Relaxed surfaces of Zr3Sc2N5 (I4/mmm)

Miller indices refer to the conventional cell with roughly a = 3.2 Å, c = 22.8 Å. A slab's termination, or an adsorbate's site, needn't be the most stable one. Unless it was free, the lattice is the bulk crystal's, which may come from another functional.

A (001) slab (5 N, 2 Sc and 3 Zr atoms), relaxed in r2SCAN with the first 2 atoms held:
10
Lattice="3.2198 0 0 0 3.2198 0 0 0 24.044" pbc="T T F"
Sc 0 0 11.953
N 1.61 1.61 11.992
N 1.61 1.61 7.478
Zr 0 0 7.595
N 0 0 9.705
Sc 1.61 1.61 9.787
N 0 0 14.223
Zr 1.61 1.61 14.224
Zr 0 0 16.433
N 1.61 1.61 16.6

A (001) slab with H added as an adsorbate (1 H, 20 N, 8 Sc and 12 Zr atoms), relaxed in r2SCAN with the first 24 atoms held:
41
Lattice="6.4395 0 0 0 6.4395 0 0 0 24.044" pbc="T T F"
N 1.61 1.61 6.228
N 4.83 1.61 6.228
N 1.61 4.83 6.228
N 4.83 4.83 6.228
Zr 0 0 6.345
Zr 3.22 0 6.345
Zr 0 3.22 6.345
Zr 3.22 3.22 6.345
N 0 0 8.455
N 3.22 0 8.455
Sc 1.61 1.61 8.537
Sc 4.83 1.61 8.537
N 0 3.22 8.455
N 3.22 3.22 8.455
Sc 1.61 4.83 8.537
Sc 4.83 4.83 8.537
Sc 0 0 10.703
Sc 3.22 0 10.703
N 1.61 1.61 10.742
N 4.83 1.61 10.742
Sc 0 3.22 10.703
Sc 3.22 3.22 10.703
N 1.61 4.83 10.742
N 4.83 4.83 10.742
N 0 0 12.982
N 3.22 0 12.998
Zr 1.591 1.591 12.969
Zr 4.848 1.591 12.969
N 0 3.22 12.998
N 3.22 3.22 13.023
Zr 1.591 4.848 12.969
Zr 4.848 4.848 12.969
Zr 3.22 0 15.208
Zr 0 3.22 15.208
Zr 3.22 3.22 15.191
N 1.617 1.617 15.304
N 4.822 1.617 15.304
N 1.617 4.822 15.304
N 4.822 4.822 15.304
Zr 0 0 15.455
H 0 0 17.371

A (001) slab with H added as an adsorbate (1 H, 20 N, 8 Sc and 12 Zr atoms), relaxed in r2SCAN with the first 24 atoms held:
41
Lattice="6.4395 0 0 0 6.4395 0 0 0 24.044" pbc="T T F"
N 1.61 1.61 6.194
N 4.83 1.61 6.194
N 1.61 4.83 6.194
N 4.83 4.83 6.194
Zr 0 0 6.361
Zr 3.22 0 6.361
Zr 0 3.22 6.361
Zr 3.22 3.22 6.361
N 0 0 8.571
N 3.22 0 8.571
Zr 1.61 1.61 8.57
Zr 4.83 1.61 8.57
N 0 3.22 8.571
N 3.22 3.22 8.571
Zr 1.61 4.83 8.57
Zr 4.83 4.83 8.57
Sc 0 0 10.84
Sc 3.22 0 10.84
N 1.61 1.61 10.802
N 4.83 1.61 10.802
Sc 0 3.22 10.84
Sc 3.22 3.22 10.84
N 1.61 4.83 10.802
N 4.83 4.83 10.802
Sc 1.586 1.586 13.016
Sc 4.853 1.586 13.016
Sc 1.586 4.853 13.016
Sc 4.853 4.853 13.016
N 0 0 13.056
N 3.22 0 13.106
N 0 3.22 13.106
N 3.22 3.22 13.092
Zr 3.22 0 15.22
Zr 0 3.22 15.22
Zr 3.22 3.22 15.177
N 1.62 1.62 15.28
N 4.82 1.62 15.28
N 1.62 4.82 15.28
N 4.82 4.82 15.28
Zr 0 0 15.42
H 0 0 17.36

A (110) slab (20 N, 8 Sc and 12 Zr atoms), relaxed in r2SCAN:
40
Lattice="4.5534 0 0 -2.2767 11.3636 0 0 0 21.8301" pbc="T T F"
N 2.277 0 7.47
N 0 2.306 7.495
N 2.277 4.542 7.536
N 0 6.822 7.536
N 2.277 9.058 7.495
Zr 0 0 7.594
Zr 2.277 2.334 7.607
Sc 0 4.583 7.6
Sc 2.277 6.78 7.6
Zr 0 9.029 7.607
N 0 0 9.648
N 2.277 2.329 9.695
N 0 9.035 9.695
Zr 0 2.317 9.838
N 0 4.557 9.754
Sc 2.277 4.59 9.803
Sc 0 6.773 9.803
N 2.277 6.806 9.754
Zr 2.277 9.046 9.838
Zr 2.277 0 9.851
Zr 0 0 11.979
Zr 2.277 2.317 11.993
Sc 0 4.59 12.027
Sc 2.277 6.773 12.027
Zr 0 9.046 11.993
N 0 2.329 12.135
N 2.277 4.557 12.076
N 0 6.806 12.076
N 2.277 9.035 12.135
N 2.277 0 12.182
Zr 2.277 0 14.237
Zr 0 2.334 14.224
Sc 2.277 4.583 14.23
Sc 0 6.78 14.23
Zr 2.277 9.029 14.224
N 2.277 2.306 14.335
N 0 4.542 14.294
N 2.277 6.822 14.294
N 0 9.058 14.335
N 0 0 14.36

A (110) slab with H added as an adsorbate (1 H, 40 N, 16 Sc and 24 Zr atoms), relaxed in r2SCAN with the first 40 atoms held:
81
Lattice="9.1068 0 0 -2.2767 11.3636 0 0 0 21.8301" pbc="T T F"
N 2.277 0 6.22
N 6.83 0 6.22
N 0 2.306 6.245
N 4.553 2.306 6.245
N 2.277 9.058 6.245
N 6.83 9.058 6.245
Zr 0 0 6.344
Zr 4.553 0 6.344
N 2.277 4.542 6.286
N 6.83 4.542 6.286
N 0 6.822 6.286
N 4.553 6.822 6.286
Zr 2.277 2.334 6.357
Zr 6.83 2.334 6.357
Sc 0 4.583 6.35
Sc 4.553 4.583 6.35
Sc 2.277 6.78 6.35
Sc 6.83 6.78 6.35
Zr 0 9.029 6.357
Zr 4.553 9.029 6.357
N 0 0 8.398
N 4.553 0 8.398
N 2.277 2.329 8.445
N 6.83 2.329 8.445
N 0 9.035 8.445
N 4.553 9.035 8.445
N 0 4.557 8.504
N 4.553 4.557 8.504
N 2.277 6.806 8.504
N 6.83 6.806 8.504
Zr 2.277 0 8.601
Zr 6.83 0 8.601
Zr 0 2.317 8.588
Zr 4.553 2.317 8.588
Sc 2.277 4.59 8.553
Sc 6.83 4.59 8.553
Sc 0 6.773 8.553
Sc 4.553 6.773 8.553
Zr 2.277 9.046 8.588
Zr 6.83 9.046 8.588
Zr 0 0.021 10.734
Zr 4.554 0.006 10.725
Zr -0.001 9.054 10.741
Zr 4.555 9.053 10.741
Zr 2.245 2.318 10.753
Zr 6.863 2.318 10.753
Sc 0 4.562 10.795
N 2.275 4.555 10.832
Sc 4.553 4.586 10.778
N 6.832 4.555 10.832
N 0 6.809 10.827
Sc 2.274 6.772 10.778
N 4.554 6.808 10.827
Sc 6.833 6.77 10.778
N 2.276 0.004 10.939
N 6.831 0.003 10.939
N 0 2.322 10.876
N 4.554 2.328 10.889
N 2.277 9.037 10.889
N 6.831 9.035 10.888
Zr 2.269 0.007 13.001
Zr 6.84 0.006 13.001
Zr 4.554 2.34 12.973
N 4.554 4.539 13.043
N 0.001 4.551 13.037
Sc 2.277 4.587 12.992
Sc 6.83 4.586 12.993
Sc 0.001 6.776 12.981
N 2.277 6.826 13.041
Sc 4.553 6.779 12.981
N 6.831 6.821 13.04
Zr 2.277 9.029 12.977
Zr 6.831 9.023 12.975
N 4.554 0.005 13.101
N 2.286 2.298 13.055
N 6.821 2.298 13.055
N -0.001 9.068 13.082
N 4.556 9.066 13.084
N -2.275 11.353 13.051
Zr 0 2.355 13.21
H -0.001 2.189 15.157

A (110) slab with H added as an adsorbate (1 H, 40 N, 16 Sc and 24 Zr atoms), relaxed in r2SCAN with the first 40 atoms held:
81
Lattice="9.1068 0 0 -2.2767 11.3636 0 0 0 21.8301" pbc="T T F"
N 2.277 0 6.22
N 6.83 0 6.22
N 0 2.306 6.245
N 4.553 2.306 6.245
N 2.277 9.058 6.245
N 6.83 9.058 6.245
Zr 0 0 6.344
Zr 4.553 0 6.344
N 2.277 4.542 6.286
N 6.83 4.542 6.286
N 0 6.822 6.286
N 4.553 6.822 6.286
Zr 2.277 2.334 6.357
Zr 6.83 2.334 6.357
Sc 0 4.583 6.35
Sc 4.553 4.583 6.35
Sc 2.277 6.78 6.35
Sc 6.83 6.78 6.35
Zr 0 9.029 6.357
Zr 4.553 9.029 6.357
N 0 0 8.398
N 4.553 0 8.398
N 2.277 2.329 8.445
N 6.83 2.329 8.445
N 0 9.035 8.445
N 4.553 9.035 8.445
N 0 4.557 8.504
N 4.553 4.557 8.504
N 2.277 6.806 8.504
N 6.83 6.806 8.504
Zr 2.277 0 8.601
Zr 6.83 0 8.601
Zr 0 2.317 8.588
Zr 4.553 2.317 8.588
Sc 2.277 4.59 8.553
Sc 6.83 4.59 8.553
Sc 0 6.773 8.553
Sc 4.553 6.773 8.553
Zr 2.277 9.046 8.588
Zr 6.83 9.046 8.588
Zr 0.027 0 10.733
Zr 4.527 0 10.733
Zr 6.83 2.311 10.741
Zr 4.554 9.053 10.741
Zr 2.277 2.284 10.754
Sc 0.003 4.586 10.779
N 2.277 4.555 10.827
Sc 4.551 4.589 10.779
N 6.83 4.556 10.829
N 0.001 6.809 10.827
Sc 2.274 6.777 10.778
N 4.554 6.808 10.829
Sc 6.833 6.775 10.779
Zr 0 9.08 10.753
N 2.277 0 10.927
N 6.83 0 10.939
N 0 2.326 10.895
N 4.553 2.326 10.895
N 2.276 9.038 10.894
N 6.831 9.038 10.895
Zr 6.83 0 12.989
Zr 0.002 2.336 12.986
Zr 4.552 2.337 12.986
N 0.001 4.539 13.041
N 4.552 4.54 13.043
Sc 2.277 4.584 12.978
Sc 6.83 4.583 12.983
Sc 0.001 6.78 12.978
N 2.275 6.825 13.04
Sc 4.554 6.781 12.983
N 6.831 6.824 13.043
Zr 2.275 9.027 12.986
Zr 6.833 9.026 12.986
N 4.561 0 13.064
N 9.1 0 13.064
N 2.277 2.306 13.053
N 6.831 2.298 13.087
N 0.001 9.057 13.053
N 4.553 9.066 13.086
Zr 2.276 0.001 13.211
H 2.277 0.002 15.17
